Relaxed surfaces of Ta5Zn (P4/mmm)

Miller indices refer to the conventional cell with roughly a = 3.3 Å, c = 9.3 Å. A slab's termination, or an adsorbate's site, needn't be the most stable one. Unless it was free, the lattice is the bulk crystal's, which may come from another functional.

A (001) slab (10 Ta and 2 Zn atoms), relaxed in r2SCAN with the first 6 atoms held:
12
Lattice="3.3362 0 0 0 3.3362 0 0 0 32.0797" pbc="T T F"
Ta 0 0 12.111
Ta 1.668 1.668 13.739
Ta 0 0 15.307
Zn 1.668 1.668 16.773
Ta 0 0 18.239
Ta 1.668 1.668 19.807
Zn 1.668 1.668 7.521
Ta 0 0 8.943
Ta 1.668 1.668 10.476
Ta 0 0 21.447
Ta 1.668 1.668 23.104
Ta 0 0 24.501

A (103) slab (25 Ta and 5 Zn atoms), relaxed in r2SCAN:
30
Lattice="3.3362 0 0 0 13.6781 0 0 0 24.1242" pbc="T T F"
Zn 1.668 13.221 7.432
Ta 0 1.86 7.531
Ta 1.668 4.062 7.541
Ta 0 6.353 7.646
Ta 1.668 8.671 7.616
Ta 0 10.897 7.723
Ta 0 12.912 9.646
Ta 1.668 1.602 9.701
Ta 0 3.915 9.817
Ta 0 8.544 9.83
Ta 1.668 6.249 9.86
Zn 1.668 10.744 9.867
Ta 0 10.538 12.026
Ta 1.668 12.823 11.966
Ta 0 1.472 12.062
Ta 0 6.084 12.098
Zn 1.668 8.311 12.062
Ta 1.668 3.798 12.158
Zn 1.668 5.878 14.257
Ta 0 8.078 14.294
Ta 1.668 10.373 14.264
Ta 0 12.707 14.307
Ta 1.668 1.342 14.423
Ta 0 3.71 14.479
Ta 0 5.725 16.402
Ta 1.668 7.951 16.509
Ta 0 10.269 16.478
Ta 0 1.084 16.593
Ta 1.668 12.56 16.583
Zn 1.668 3.401 16.693

A (110) slab (25 Ta and 5 Zn atoms), relaxed in r2SCAN:
30
Lattice="4.7181 0 0 0 9.3229 0 0 0 24.3363" pbc="T T F"
Zn 0 4.661 7.28
Ta 2.359 0 7.548
Ta 0 1.621 7.539
Ta 2.359 3.124 7.517
Ta 2.359 6.199 7.517
Ta 0 7.702 7.539
Ta 0 0 9.834
Ta 2.359 1.639 9.834
Ta 0 3.209 9.775
Zn 2.359 4.661 9.804
Ta 0 6.114 9.775
Ta 2.359 7.684 9.834
Ta 2.359 0 12.168
Ta 0 1.641 12.168
Ta 2.359 3.216 12.168
Zn 0 4.661 12.168
Ta 2.359 6.107 12.168
Ta 0 7.682 12.168
Ta 0 0 14.502
Ta 2.359 1.639 14.503
Zn 2.359 4.661 14.532
Ta 2.359 7.684 14.503
Ta 0 3.209 14.562
Ta 0 6.114 14.562
Ta 2.359 0 16.789
Ta 0 1.621 16.797
Ta 2.359 3.124 16.82
Ta 2.359 6.199 16.82
Ta 0 7.702 16.797
Zn 0 4.661 17.056

A (102) slab (50 Ta and 10 Zn atoms), relaxed in r2SCAN:
60
Lattice="3.3362 0 0 0 22.9292 0 0 0 28.4649" pbc="T T F"
Ta 0 0.02 7.749
Ta 1.668 20.725 7.966
Ta 1.668 9.18 8.079
Ta 0 7.063 8.337
Ta 0 18.545 8.37
Zn 1.668 4.786 8.737
Zn 1.668 16.308 8.734
Ta 0 2.586 9.167
Ta 0 14.136 9.434
Ta 1.668 11.934 9.709
Ta 1.668 0.392 9.836
Ta 0 9.575 10.182
Ta 0 21.02 10.214
Ta 1.668 7.256 10.523
Ta 1.668 18.727 10.556
Ta 0 4.978 10.954
Ta 0 16.424 10.987
Zn 1.668 2.844 11.422
Zn 1.668 14.319 11.588
Ta 0 12.158 11.979
Ta 0 0.712 12.057
Ta 1.668 9.905 12.481
Ta 1.668 21.363 12.524
Ta 0 7.589 12.876
Ta 0 19.064 12.9
Ta 1.668 5.295 13.227
Ta 1.668 16.763 13.28
Ta 0 3.059 13.692
Ta 0 14.523 13.767
Zn 1.668 0.878 14.232
Zn 1.668 12.343 14.232
Ta 0 10.162 14.697
Ta 0 21.627 14.773
Ta 1.668 7.923 15.185
Ta 1.668 19.39 15.238
Ta 0 5.621 15.565
Ta 0 17.097 15.588
Ta 1.668 3.323 15.941
Ta 1.668 14.78 15.984
Ta 0 1.044 16.407
Ta 0 12.527 16.486
Zn 1.668 10.366 16.877
Zn 1.668 21.841 17.043
Ta 0 8.261 17.478
Ta 0 19.708 17.511
Ta 1.668 5.958 17.909
Ta 1.668 17.429 17.941
Ta 0 3.665 18.251
Ta 0 15.111 18.283
Ta 1.668 1.365 18.629
Ta 1.668 12.752 18.756
Ta 0 10.549 19.031
Ta 0 22.099 19.298
Zn 1.668 8.377 19.731
Zn 1.668 19.899 19.728
Ta 0 6.141 20.095
Ta 0 17.623 20.128
Ta 1.668 15.506 20.385
Ta 1.668 3.96 20.499
Ta 0 1.736 20.716
